Relaxed structures from a DFT study of these cases:
- N on O's site with added H near the interface of amorphous HfO2 on amorphous In3GaZn2O8
- N on O's site near the interface of amorphous HfO2 on amorphous In3GaZn2O8

They can include metastable forms and reference structures, such as a clean host or a free molecule. Learned potentials proposed many of the starting structures, and made any amorphous part.

A periodic cell (Ga10HHf40In30NO159Zn20, charge +2), relaxed in r2SCAN:
261
Lattice="11 0 0 0 11 0 0 0 26.6804" pbc="T T T"
In 1.627 9.314 0.296
O 4.297 5.802 0.352
O 4.877 10.965 0.535
Ga 0.798 4.147 0.73
O 3.371 8.298 0.729
O 10.361 5.482 0.842
In 9.601 1.899 0.936
Zn 4.857 1.799 1.039
O 0.177 7.904 1.159
O 6.968 5.469 1.37
O 7.469 9.679 1.411
Zn 6.84 7.582 1.606
In 9.592 9.413 1.827
Zn 5.696 4.133 1.93
O 1.816 5.188 1.899
O 0.458 2.74 1.962
O 0.716 10.296 1.959
Zn 7.169 0.488 2.085
In 3.545 6.488 2.138
In 4.555 9.554 2.057
O 8.695 7.465 2.292
O 9.229 0.458 2.433
In 1.697 1.081 2.381
O 3.433 2.186 2.377
In 8.762 5.27 2.353
Ga 0.616 6.523 2.373
O 6.237 2.277 2.479
O 9.004 3.219 2.787
O 5.224 7.68 2.811
O 2.001 7.421 3.251
O 3.023 10.534 3.304
O 4.624 5.016 3.362
O 5.741 10.712 3.376
Zn 3.344 3.622 3.722
O 10.492 5.815 3.655
Zn 4.451 1.047 3.811
In 1.412 9.281 3.809
Zn 7.519 2.487 3.911
In 10.879 3.615 3.968
O 10.226 9.229 3.999
O 0.681 1.443 4.347
O 7.821 5.569 4.322
In 9.891 0.314 4.449
In 9.066 7.411 4.476
In 5.735 6.497 4.624
O 7.846 0.666 4.811
O 1.795 3.92 4.945
O 7.134 8.056 4.962
O 3.959 2.279 5.166
In 6.511 9.947 5.153
O 7.058 3.035 5.727
O 9.757 3.781 5.717
O 3.838 6.896 5.71
Ga 7.984 4.625 5.947
O 1.547 8.767 5.853
In 1.997 1.961 6.03
H 0.858 8.134 6.121
O 4.656 9.653 6.173
In 2.619 5.337 6.293
O 6.209 5.427 6.404
O 9.974 0.265 6.542
Zn 5.221 3.209 6.507
O 9.718 7.739 6.486
Ga 3.281 8.456 6.551
In 7.812 1.325 6.871
N 2.488 0.172 7.054
Zn 9.376 9.515 7.069
O 7.475 10.154 7.078
Ga 4.343 0.087 7.347
O 5.663 1.362 7.3
O 0.962 5.672 7.423
O 3.776 4.105 7.477
In 10.59 4.074 7.653
O 8.627 5.162 7.709
O 0.957 2.502 7.883
Zn 6.124 6.246 8.033
Ga 9.087 6.922 7.979
O 9.049 2.352 8.192
O 1.732 0.065 8.334
O 2.889 8.068 8.316
In 10.613 0.811 8.446
O 7.485 7.579 8.736
Zn 1.486 6.761 8.946
In 6.753 9.655 8.948
O 9.805 9.808 9.02
O 4.72 10.331 9.035
O 6.215 3.601 9.076
Zn 5.725 1.658 9.322
O 10.398 6.963 9.304
Zn 2.093 1.909 9.424
In 4.274 4.339 9.52
O 7.284 0.581 9.625
In 8.145 3.668 9.617
In 2.737 9.7 9.674
O 3.966 2.268 9.828
O 10.208 4.263 9.829
O 5.324 6.288 9.777
O 2.642 5.656 10.207
Ga 10.46 8.709 10.317
O 10.427 1.083 10.507
O 1.293 8.232 10.576
Ga 9.88 5.909 10.82
O 2.339 0.353 10.894
In 7.048 7.06 10.936
O 6.511 9.065 10.972
In 3.872 7.072 11.134
O 1.667 2.912 11.17
O 8.095 5.297 11.155
In 8.493 0.647 11.253
O 9.139 7.727 11.335
O 8.474 2.723 11.603
In 10.621 2.979 11.565
O 3.675 9.061 11.56
Ga 5.236 10.042 11.839
Zn 0.755 0.35 11.917
In 3.61 1.847 11.905
O 4.092 4.042 12.001
In 2.058 4.745 12.086
O 10.776 9.672 12.103
O 5.485 0.841 12.217
O 10.923 5.246 12.194
O 5.506 6.702 12.516
In 1.371 8.337 12.762
Zn 8.089 4.165 12.883
O 8.003 10.635 12.957
O 2.644 6.602 13.057
O 10.811 1.516 13.161
Ga 5.04 5.023 13.214
In 9.164 8.807 13.184
O 2.684 1.008 13.601
O 5.266 9.795 13.737
O 6.434 4.005 13.758
O 10.757 7.478 13.844
O 1.282 3.916 13.937
O 7.77 7.647 14.069
Zn 5.915 7.932 14.051
Hf 6.413 0.423 14.283
O 9.247 4.52 14.382
Hf 0.003 5.558 14.378
Zn 3.392 10.375 14.386
O 2.313 8.74 14.61
Hf 1.25 2.032 14.694
Zn 9.871 0.706 14.773
O 4.354 5.284 14.928
O 5.218 1.902 15.09
Hf 3.172 6.986 15.339
O 0.565 10.908 15.349
O 8.144 0.387 15.373
Zn 8.322 6.692 15.597
O 10.507 2.402 15.692
O 4.933 7.942 15.695
Hf 5.848 3.877 15.762
O 1.522 5.902 15.798
O 2.505 2.372 16.232
O 10.027 5.923 16.232
O 5.911 10.755 16.186
O 7.519 2.764 16.329
O 3.156 10.693 16.31
Hf 9.288 3.83 16.432
O 6.963 5.435 16.367
Hf 1.396 9.715 16.709
Hf 4.374 1.191 16.874
O 7.68 7.933 17.04
O 2.527 7.827 17.237
Hf 5.854 8.924 17.226
Hf 7.832 0.897 17.327
O 4.712 3.389 17.335
O 10.831 8.272 17.36
O 0.172 4.108 17.585
O 9.531 10.676 17.646
Hf 0.684 6.402 17.65
Hf 2.047 3.307 17.92
O 9.265 2.075 18.232
O 8.65 4.634 18.195
O 5.992 1.269 18.315
Hf 9.081 8.796 18.337
Hf 7.105 6.006 18.352
O 5.346 7.383 18.433
O 4.538 9.911 18.513
O 7.273 10.021 18.514
O 1.323 10.659 18.475
O 3.398 1.873 18.676
O 2.225 5.183 18.692
O 0.925 2.124 19.116
Hf 10.517 0.558 19.237
Hf 10.082 3.675 19.434
O 6.004 4.813 19.351
Hf 3.648 8.153 19.388
Hf 5.275 2.993 19.453
O 10.711 5.871 19.483
O 8.379 7.176 19.48
O 1.528 7.72 19.709
O 10.046 9.481 19.992
Hf 5.945 10.712 20.039
Hf 2.545 0.67 20.108
O 6.865 2.431 20.502
Hf 1.56 5.775 20.621
O 3.651 6.576 20.646
O 4.558 1.036 20.726
O 9.859 1.937 20.695
O 8.746 4.498 20.723
O 2.761 9.701 20.722
O 5.134 9.038 20.888
O 0.674 0.174 21.003
O 0.52 3.99 21.017
O 4.308 3.673 21.137
Hf 9.328 6.342 21.142
Hf 0.743 9.067 21.182
O 7.389 10.677 21.369
O 2.333 1.917 21.726
O 0.142 6.979 21.859
Hf 7.528 3.471 21.995
Hf 0.349 2.129 22.087
O 8.059 7.619 22.063
Hf 4.425 5.474 22.207
O 6.435 5.178 22.36
O 2.289 5.607 22.512
Hf 3.967 9.106 22.585
Hf 8.248 9.53 22.643
Hf 4.184 2.152 22.672
O 2.016 8.545 22.795
O 10.261 9.401 22.792
O 4.205 0.022 23.096
O 8.855 5.367 23.082
O 4.902 7.331 23.209
O 6.229 2.343 23.258
O 8.95 2.587 23.258
O 4.088 4.052 23.641
O 0.614 0.681 23.723
Hf 7.213 6.615 23.742
O 0.485 3.242 23.801
Hf 1.414 6.859 23.788
O 7.245 8.672 24.208
O 8.628 10.905 24.257
Hf 9.77 4.159 24.482
O 3.288 1.866 24.594
Hf 7.553 1.685 24.684
Hf 10.533 10.258 24.689
O 10.953 5.9 24.818
O 3.812 9.134 24.786
O 6.132 0.214 24.989
O 5.755 5.801 25.003
O 2.844 6.273 25.018
Hf 4.097 0.066 25.227
O 0.6 8.471 25.221
Hf 1.211 1.871 25.302
O 8.056 3.523 25.45
O 8.384 6.368 25.473
Hf 3.85 4.346 25.615
Hf 4.508 7.384 25.644
Hf 7.301 9.845 26.039
O 10.784 0.595 26.198
O 10.614 3.162 26.187
Zn 6.948 4.872 26.236
Hf 10.089 7.104 26.2
O 9.289 9.101 26.188
O 2.289 0.202 26.267
O 2.155 3.529 26.286
O 5.257 3.334 26.649
O 6.066 8.278 26.559
O 7.899 1.001 26.663

A periodic cell (Ga10HHf40In30NO159Zn20, charge +4, net moment 2 μB), relaxed in r2SCAN:
261
Lattice="11 0 0 0 11 0 0 0 26.6804" pbc="T T T"
O 7.9 0.961 0.001
In 1.712 9.255 0.244
O 4.326 5.763 0.363
O 5.031 0.065 0.541
Ga 0.836 4.102 0.708
O 3.45 8.27 0.756
In 9.635 1.851 0.911
O 10.512 5.411 0.928
Zn 4.933 1.914 1.082
O 0.405 7.787 1.136
O 6.973 5.357 1.423
Zn 6.905 7.429 1.435
O 7.379 9.651 1.493
O 8.854 7.356 1.711
In 9.59 9.408 1.777
In 1.82 0.959 1.939
O 0.543 2.651 1.88
In 4.858 9.508 1.914
O 0.669 10.208 1.91
Zn 7.165 0.541 1.973
O 1.922 5.016 2.042
In 3.64 6.537 2.129
Zn 5.821 4.144 2.302
In 8.841 5.258 2.306
O 9.189 0.427 2.444
Ga 0.714 6.446 2.385
O 3.49 2.162 2.468
O 6.342 2.311 2.503
O 9.085 3.209 2.759
O 5.375 7.63 2.813
O 3.108 10.403 2.915
Zn 2.984 3.825 3.296
O 2.082 7.298 3.35
O 4.575 5.01 3.488
O 5.759 10.792 3.483
O 10.541 5.811 3.671
In 1.542 9.234 3.674
Zn 4.177 0.853 3.775
Zn 7.662 2.431 3.919
In 10.942 3.508 3.867
O 10.257 9.101 3.915
O 0.673 1.34 4.089
O 7.934 5.594 4.292
In 9.998 0.176 4.409
In 5.798 6.519 4.635
In 9.27 7.342 4.608
O 1.87 3.69 4.936
O 7.304 8.037 4.928
O 8.081 0.725 4.957
In 6.883 9.969 4.958
O 3.356 1.086 5.528
O 7.131 3.102 5.701
O 9.913 3.643 5.684
O 3.857 6.819 5.741
O 1.836 9.24 5.763
Ga 8.189 4.615 5.878
In 1.429 1.645 5.977
In 2.652 5.171 6.225
O 4.716 9.548 6.271
O 6.348 5.524 6.42
O 10.71 0.183 6.456
O 9.886 7.882 6.531
Ga 3.185 8.301 6.553
Ga 4.431 0.403 6.752
Zn 0.218 9.246 6.842
Zn 5.577 3.666 6.872
H 5.468 9.334 6.862
In 7.676 1.393 6.951
O 7.088 10.312 7.054
O 5.589 1.641 7.303
O 1.046 5.5 7.448
O 3.868 4.197 7.541
O 8.811 5.21 7.564
In 10.646 3.966 7.691
O 1.011 2.209 7.943
Ga 9.171 6.987 7.926
O 9.103 2.3 8.133
Zn 6.189 6.296 8.092
O 2.84 8.024 8.335
N 3.813 10.809 8.518
In 10.441 0.618 8.565
O 7.571 7.576 8.706
O 0.491 9.742 8.748
O 6.287 3.767 8.925
Zn 1.462 6.639 8.973
In 7.254 9.707 9.018
O 4.808 10.579 9.239
O 10.428 7.025 9.29
Zn 5.689 1.813 9.369
Zn 2.062 2.052 9.54
O 7.241 0.809 9.578
In 4.288 4.453 9.608
In 8.18 3.619 9.668
In 2.333 9.573 9.739
O 9.174 10.046 9.714
O 10.215 4.274 9.816
O 5.322 6.366 9.803
O 3.981 2.398 9.895
O 2.647 5.673 10.264
Ga 10.469 8.79 10.288
O 10.48 1.232 10.531
O 2.239 0.425 10.674
Ga 9.877 5.961 10.821
O 1.254 8.023 10.772
O 6.432 9.095 10.864
In 7.049 7.099 10.988
O 8.086 5.306 11.123
In 8.552 0.618 11.228
In 3.829 7.155 11.177
O 1.68 2.962 11.264
O 9.148 7.721 11.346
O 3.637 9.171 11.442
O 8.454 2.726 11.613
In 10.611 3.048 11.671
Ga 5.218 10.082 11.814
Zn 0.788 0.413 11.96
In 3.609 1.919 11.961
O 4.099 4.104 12.04
O 10.815 9.714 12.125
O 5.444 0.88 12.197
In 2.06 4.805 12.171
O 10.901 5.26 12.202
O 5.482 6.775 12.524
Zn 8.063 4.184 12.885
In 1.292 8.319 12.879
O 7.934 10.633 12.918
O 2.67 6.643 13.123
O 10.755 1.535 13.191
In 9.14 8.844 13.17
Ga 5.033 5.104 13.254
O 2.557 0.939 13.495
O 5.211 9.821 13.706
O 6.414 4.053 13.76
O 10.673 7.479 13.902
O 1.235 3.919 13.962
O 7.744 7.663 14.045
Zn 5.901 7.989 14.083
Hf 6.386 0.435 14.284
O 9.223 4.499 14.389
Hf 10.952 5.559 14.424
Zn 3.353 10.381 14.397
Hf 1.201 2.025 14.732
O 2.266 8.749 14.685
Zn 9.836 0.715 14.804
O 4.34 5.308 14.967
O 5.17 1.913 15.06
O 8.111 0.369 15.37
Hf 3.153 6.994 15.399
O 0.54 10.929 15.366
Zn 8.286 6.725 15.597
O 10.483 2.412 15.72
O 4.905 7.981 15.707
Hf 5.83 3.884 15.763
O 1.484 5.917 15.826
O 2.486 2.396 16.227
O 5.877 10.772 16.184
O 7.483 2.747 16.319
O 9.975 5.923 16.255
O 3.122 10.723 16.311
O 6.963 5.426 16.373
Hf 9.235 3.836 16.46
Hf 1.367 9.718 16.724
Hf 4.349 1.213 16.877
O 7.642 7.946 17.046
Hf 7.795 0.894 17.334
O 4.707 3.393 17.338
O 2.513 7.837 17.285
Hf 5.819 8.944 17.253
O 10.806 8.277 17.372
O 0.128 4.122 17.604
O 9.497 10.679 17.649
Hf 0.645 6.404 17.683
Hf 2 3.316 17.929
O 9.224 2.081 18.236
O 8.605 4.632 18.224
O 5.959 1.273 18.325
Hf 9.05 8.801 18.344
Hf 7.066 6.018 18.361
O 5.31 7.39 18.443
O 4.498 9.919 18.541
O 7.238 10.031 18.532
O 1.295 10.664 18.487
O 3.364 1.891 18.68
O 2.187 5.182 18.716
O 0.885 2.127 19.123
Hf 10.478 0.562 19.244
O 5.977 4.823 19.374
Hf 3.609 8.156 19.404
Hf 5.242 3.003 19.456
Hf 10.039 3.681 19.451
O 10.672 5.878 19.508
O 8.337 7.186 19.491
O 1.491 7.719 19.736
O 10.013 9.485 19.999
Hf 2.507 0.672 20.1
Hf 5.911 10.719 20.065
O 6.824 2.425 20.514
O 4.516 1.043 20.738
O 9.816 1.942 20.703
Hf 1.526 5.779 20.652
O 3.62 6.58 20.667
O 2.718 9.706 20.748
O 8.716 4.508 20.754
O 5.088 9.048 20.926
O 0.635 0.184 21.009
O 0.49 3.988 21.031
O 4.285 3.69 21.149
Hf 9.287 6.359 21.152
Hf 0.704 9.073 21.199
O 7.348 10.679 21.402
O 2.299 1.924 21.721
O 0.102 6.98 21.888
Hf 7.478 3.479 21.996
Hf 0.316 2.14 22.074
O 8.014 7.62 22.099
Hf 4.398 5.49 22.22
O 6.409 5.202 22.401
O 2.258 5.63 22.547
Hf 3.902 9.137 22.602
Hf 4.144 2.154 22.657
Hf 8.203 9.528 22.672
O 1.956 8.563 22.834
O 10.215 9.407 22.802
O 4.197 0.033 23.13
O 8.854 5.389 23.107
O 6.187 2.357 23.275
O 8.891 2.608 23.278
O 4.792 7.373 23.297
O 4.04 4.054 23.636
O 0.608 0.669 23.727
O 0.442 3.252 23.803
Hf 7.249 6.587 23.806
Hf 1.348 6.862 23.822
O 7.265 8.644 24.282
O 8.606 10.91 24.288
Hf 9.729 4.192 24.522
O 3.216 1.841 24.574
Hf 7.518 1.704 24.676
Hf 10.512 10.255 24.685
O 6.13 0.181 24.948
O 10.922 5.909 24.912
O 3.711 9.203 24.886
O 5.742 5.8 25.017
O 2.792 6.299 25.075
O 0.565 8.497 25.248
Hf 4.12 0.123 25.262
Hf 1.18 1.906 25.253
O 8.061 3.492 25.514
O 8.381 6.288 25.54
Hf 3.864 4.341 25.599
Hf 4.468 7.386 25.593
Hf 7.284 9.859 26.049
O 10.836 0.585 26.202
O 10.61 3.149 26.18
O 9.286 9.141 26.248
O 2.185 3.512 26.295
Zn 6.804 4.723 26.283
Hf 10.041 7.111 26.341
O 5.293 3.213 26.431
O 2.368 0.316 26.521
O 6.005 8.315 26.586

A periodic cell (Ga10HHf40In30NO159Zn20, charge +4, net moment 2 μB), relaxed in r2SCAN:
261
Lattice="11 0 0 0 11 0 0 0 26.6804" pbc="T T T"
O 5.227 3.34 0.009
In 1.718 9.262 0.243
O 4.307 5.824 0.367
O 5.033 10.998 0.515
Ga 0.819 4.109 0.712
O 3.458 8.297 0.771
In 9.607 1.86 0.91
O 10.487 5.409 0.923
Zn 4.921 1.805 1.104
O 0.431 7.766 1.121
O 6.98 5.407 1.412
Zn 6.913 7.467 1.45
O 7.378 9.659 1.485
O 8.873 7.376 1.72
In 9.587 9.422 1.774
O 0.528 2.654 1.877
O 0.663 10.199 1.89
In 1.793 0.96 1.965
Zn 5.694 4.116 2.001
O 1.913 5.018 2.042
In 4.839 9.518 1.97
Zn 7.176 0.503 2.1
In 3.626 6.552 2.152
In 8.824 5.258 2.309
O 9.203 0.425 2.428
Ga 0.708 6.442 2.392
O 3.471 2.137 2.486
O 6.339 2.295 2.457
O 9.073 3.21 2.757
O 5.368 7.633 2.807
O 3.081 10.41 2.952
Zn 3 3.82 3.301
O 4.6 4.987 3.402
O 2.066 7.303 3.374
O 5.75 10.768 3.513
O 10.532 5.814 3.673
In 1.503 9.24 3.675
Zn 4.174 0.848 3.814
Zn 7.593 2.474 3.89
In 10.925 3.509 3.866
O 10.273 9.12 3.929
O 0.628 1.338 4.101
O 7.948 5.586 4.289
In 9.928 0.184 4.43
In 5.843 6.463 4.574
In 9.259 7.364 4.59
O 7.997 0.723 4.877
O 1.851 3.725 4.93
O 7.303 8.029 4.878
In 6.722 9.918 5.144
O 3.376 1.205 5.561
O 7.119 3.113 5.691
O 9.902 3.629 5.696
O 3.903 6.818 5.694
O 1.857 9.239 5.771
Ga 8.184 4.62 5.879
In 1.422 1.653 5.972
In 2.635 5.22 6.207
O 4.798 9.642 6.192
Ga 3.39 8.437 6.325
O 6.353 5.496 6.395
O 10.711 0.175 6.465
O 9.918 7.847 6.523
Ga 4.437 0.365 6.721
Zn 5.553 3.632 6.849
Zn 0.22 9.236 6.813
In 7.733 1.419 6.876
O 7.477 10.342 7.072
O 5.631 1.586 7.297
O 3.865 4.237 7.519
O 1.051 5.494 7.484
O 8.806 5.209 7.571
In 10.632 3.95 7.695
O 0.994 2.202 7.948
Ga 9.171 6.987 7.917
Zn 6.236 6.28 8.053
O 9.099 2.305 8.153
O 3.02 8.013 8.233
N 3.796 10.793 8.512
In 10.418 0.585 8.559
H 3.806 7.526 8.553
O 7.577 7.565 8.718
O 0.538 9.695 8.738
O 6.271 3.807 8.926
In 7.246 9.734 8.986
Zn 1.357 6.531 9.078
O 4.801 10.573 9.221
Zn 5.685 1.816 9.328
O 10.402 7.017 9.313
Zn 2.059 2.057 9.528
O 7.217 0.814 9.65
In 4.283 4.467 9.584
In 8.163 3.593 9.675
O 5.213 6.478 9.701
O 9.188 10.036 9.713
O 10.198 4.281 9.83
In 2.337 9.603 9.781
O 3.978 2.409 9.882
O 2.645 5.672 10.28
Ga 10.463 8.777 10.286
O 10.484 1.218 10.526
O 2.247 0.447 10.699
O 1.292 8 10.745
Ga 9.829 5.946 10.847
In 7.024 7.112 10.929
O 6.457 9.115 10.852
O 8.034 5.303 11.12
In 8.556 0.609 11.242
O 1.675 2.964 11.259
In 3.805 7.132 11.279
O 9.134 7.712 11.354
O 3.667 9.168 11.417
O 8.462 2.726 11.625
In 10.608 3.037 11.665
Ga 5.245 10.09 11.81
In 3.61 1.913 11.95
Zn 0.783 0.41 11.97
O 4.1 4.113 12.035
O 10.83 9.688 12.106
O 5.44 0.883 12.225
In 2.053 4.78 12.194
O 10.892 5.26 12.211
O 5.502 6.75 12.514
Zn 8.057 4.174 12.897
In 1.271 8.304 12.889
O 7.946 10.624 12.936
O 2.654 6.633 13.128
O 10.748 1.525 13.193
In 9.128 8.832 13.171
Ga 5.048 5.08 13.264
O 2.558 0.941 13.498
O 5.214 9.806 13.699
O 6.413 4.022 13.779
O 10.66 7.474 13.909
O 1.225 3.908 13.972
O 7.744 7.654 14.064
Zn 5.907 7.981 14.089
Hf 6.375 0.433 14.299
O 9.216 4.492 14.4
Hf 10.944 5.55 14.435
Zn 3.353 10.379 14.394
Hf 1.196 2.007 14.743
O 2.274 8.74 14.673
Zn 9.827 0.706 14.811
O 4.339 5.308 14.965
O 5.164 1.908 15.082
O 8.1 0.38 15.382
Hf 3.153 6.997 15.418
O 0.534 10.916 15.363
Zn 8.284 6.718 15.615
O 10.478 2.402 15.724
O 4.909 7.976 15.711
Hf 5.822 3.879 15.787
O 1.481 5.915 15.826
O 2.478 2.382 16.235
O 5.864 10.76 16.186
O 7.476 2.751 16.339
O 9.973 5.917 16.263
O 3.114 10.714 16.307
O 6.949 5.429 16.384
Hf 9.235 3.828 16.472
Hf 1.362 9.716 16.738
Hf 4.34 1.199 16.892
O 7.643 7.945 17.056
Hf 7.796 0.898 17.348
O 4.682 3.393 17.349
O 2.509 7.839 17.281
Hf 5.821 8.941 17.261
O 10.805 8.274 17.379
O 0.135 4.119 17.605
Hf 0.645 6.4 17.691
O 9.498 10.682 17.656
Hf 2.009 3.316 17.936
O 9.228 2.086 18.236
O 8.609 4.635 18.227
O 5.957 1.274 18.331
Hf 7.068 6.018 18.371
Hf 9.05 8.803 18.353
O 5.308 7.39 18.451
O 4.497 9.924 18.539
O 7.237 10.033 18.534
O 1.295 10.665 18.492
O 3.363 1.883 18.69
O 2.191 5.185 18.719
O 0.89 2.131 19.129
Hf 10.482 0.565 19.251
O 5.971 4.821 19.37
Hf 3.616 8.159 19.422
Hf 5.238 3.003 19.472
Hf 10.046 3.683 19.458
O 10.677 5.878 19.511
O 8.342 7.186 19.495
O 1.498 7.72 19.739
O 10.012 9.488 20.007
Hf 2.508 0.679 20.121
Hf 5.909 10.722 20.069
O 6.828 2.439 20.517
O 4.521 1.051 20.748
O 9.821 1.944 20.702
Hf 1.53 5.781 20.661
O 3.622 6.584 20.686
O 8.718 4.512 20.753
O 2.72 9.711 20.754
O 5.086 9.049 20.923
O 0.636 0.187 21.016
O 0.492 3.991 21.035
O 4.288 3.696 21.168
Hf 9.291 6.36 21.16
Hf 0.707 9.074 21.206
O 7.35 10.688 21.397
O 2.3 1.93 21.737
O 0.107 6.979 21.889
Hf 7.478 3.494 22.002
Hf 0.312 2.144 22.088
O 8.015 7.628 22.09
Hf 4.394 5.494 22.248
O 6.406 5.216 22.396
O 2.254 5.621 22.556
Hf 3.903 9.134 22.608
Hf 4.149 2.161 22.678
Hf 8.218 9.536 22.661
O 1.962 8.553 22.831
O 10.231 9.406 22.803
O 4.186 0.033 23.13
O 8.844 5.399 23.107
O 6.195 2.364 23.276
O 8.912 2.616 23.26
O 4.816 7.383 23.297
O 0.618 0.678 23.734
O 4.057 4.054 23.668
O 0.449 3.261 23.808
Hf 7.231 6.615 23.796
Hf 1.349 6.862 23.831
O 7.271 8.669 24.264
O 8.621 10.917 24.266
Hf 9.733 4.197 24.516
O 3.238 1.85 24.599
Hf 7.544 1.693 24.66
Hf 10.518 10.259 24.691
O 6.123 0.206 24.937
O 10.915 5.917 24.913
O 3.689 9.197 24.881
O 5.731 5.803 25.018
O 2.801 6.295 25.069
O 0.568 8.501 25.248
Hf 4.112 0.112 25.26
Hf 1.182 1.911 25.267
O 8.039 3.502 25.483
O 8.372 6.305 25.532
Hf 3.855 4.378 25.632
Hf 4.473 7.406 25.618
Hf 7.275 9.885 26.058
O 10.836 0.59 26.202
O 10.592 3.149 26.176
O 9.283 9.149 26.241
O 2.163 3.543 26.281
Zn 6.896 4.828 26.256
Hf 10.041 7.123 26.35
O 2.369 0.33 26.526
O 6.034 8.306 26.557
O 7.902 0.964 26.654
